Relaxed crystal structures

KScO2 (Pna21), relaxed in r2SCAN:
{"group": "Pna2_1", "cell": {"a": 6.101, "b": 8.106, "c": 5.861}, "sites": [["K", "4a", 0.4416, 0.122, 0.49], ["Sc", "4a", 0.0567, 0.126, 0.0082], ["O", "4a", 0.0303, 0.0736, 0.3363], ["O", "4a", 0.3688, 0.1788, 0.9458]]}

Sc2SiO5 (Pnnm), relaxed in r2SCAN:
{"group": "Pnnm", "cell": {"a": 8.379, "b": 8.447, "c": 6.145}, "sites": [["Sc", "4e", 0, 0, 0.2398], ["Sc", "4g", 0.3555, 0.1384, 0.5], ["Si", "4g", 0.2374, 0.2563, 0], ["O", "4g", 0.4148, 0.3651, 0.5], ["O", "4g", 0.4026, 0.3621, 0], ["O", "4g", 0.0998, 0.3924, 0], ["O", "8h", 0.2217, 0.1458, 0.2194]]}

Sc2SiO5 (Pnnm), relaxed in HSEsol:
{"group": "Pnnm", "cell": {"a": 8.318, "b": 8.383, "c": 6.107}, "sites": [["Sc", "4e", 0, 0, 0.2399], ["Sc", "4g", 0.3554, 0.1383, 0.5], ["Si", "4g", 0.2368, 0.2561, 0], ["O", "4g", 0.4163, 0.3646, 0.5], ["O", "4g", 0.4024, 0.3628, 0], ["O", "4g", 0.0994, 0.3931, 0], ["O", "8h", 0.2214, 0.1454, 0.22]]}

Sc3AlO6 (R3), relaxed in r2SCAN:
{"group": "R3", "cell": {"a": 5.197, "c": 13.837}, "sites": [["Sc", "3a", 0, 0, 0.143], ["Sc", "3a", 0, 0, 0.3559], ["Sc", "3a", 0, 0, 0.6385], ["Al", "3a", 0, 0, 0.8494], ["O", "9b", 0.3283, 0.0336, 0.249], ["O", "9b", 0.7185, 0.0124, 0.7549]]}

Sc4Al2O9 (P21/c), relaxed in PBEsol:
{"group": "P2_1/c", "cell": {"a": 6.807, "b": 9.885, "c": 10.613, "beta": 106.76}, "sites": [["Sc", "4e", 0.5102, 0.1225, 0.7808], ["Sc", "4e", 0.0167, 0.1139, 0.8003], ["Sc", "4e", 0.3538, 0.1272, 0.4457], ["Sc", "4e", 0.8485, 0.1182, 0.4208], ["Al", "4e", 0.2116, 0.1621, 0.1275], ["Al", "4e", 0.662, 0.1588, 0.1009], ["O", "4e", 0.8193, 0.268, 0.7439], ["O", "4e", 0.2369, 0.2557, 0.7783], ["O", "4e", 0.2155, -0.0108, 0.1513], ["O", "4e", 0.0591, 0.2314, 0.9817], ["O", "4e", 0.4379, 0.2388, 0.1149], ["O", "4e", 0.6315, 0.2391, 0.9483], ["O", "4e", 0.6879, -0.0137, 0.137], ["O", "4e", 0.0787, 0.988, 0.3923], ["O", "4e", 0.5675, 0.0036, 0.3887]]}

ScBO3 (R-3c), relaxed in PBEsol:
{"group": "R-3c", "cell": {"a": 4.755, "c": 15.219}, "sites": [["Sc", "6b", 0, 0, 0], ["B", "6a", 0, 0, 0.25], ["O", "18e", 0.2906, 0, 0.25]]}

Sc4Hf3O12 (P-1), relaxed in PBEsol:
{"group": "P-1", "cell": {"a": 6.167, "b": 6.063, "c": 6.113, "alpha": 99.15, "beta": 99.72, "gamma": 99.59}, "sites": [["Hf", "1a", 0, 0, 0], ["Hf", "2i", 0.1403, 0.3133, 0.6139], ["Sc", "2i", 0.6037, 0.1365, 0.3114], ["Sc", "2i", 0.324, 0.6107, 0.1424], ["O", "2i", 0.3198, 0.9408, 0.0927], ["O", "2i", 0.0978, 0.323, 0.942], ["O", "2i", 0.9409, 0.0835, 0.3241], ["O", "2i", 0.4149, 0.5743, 0.8173], ["O", "2i", 0.8257, 0.4278, 0.5811], ["O", "2i", 0.5832, 0.8197, 0.4287]]}
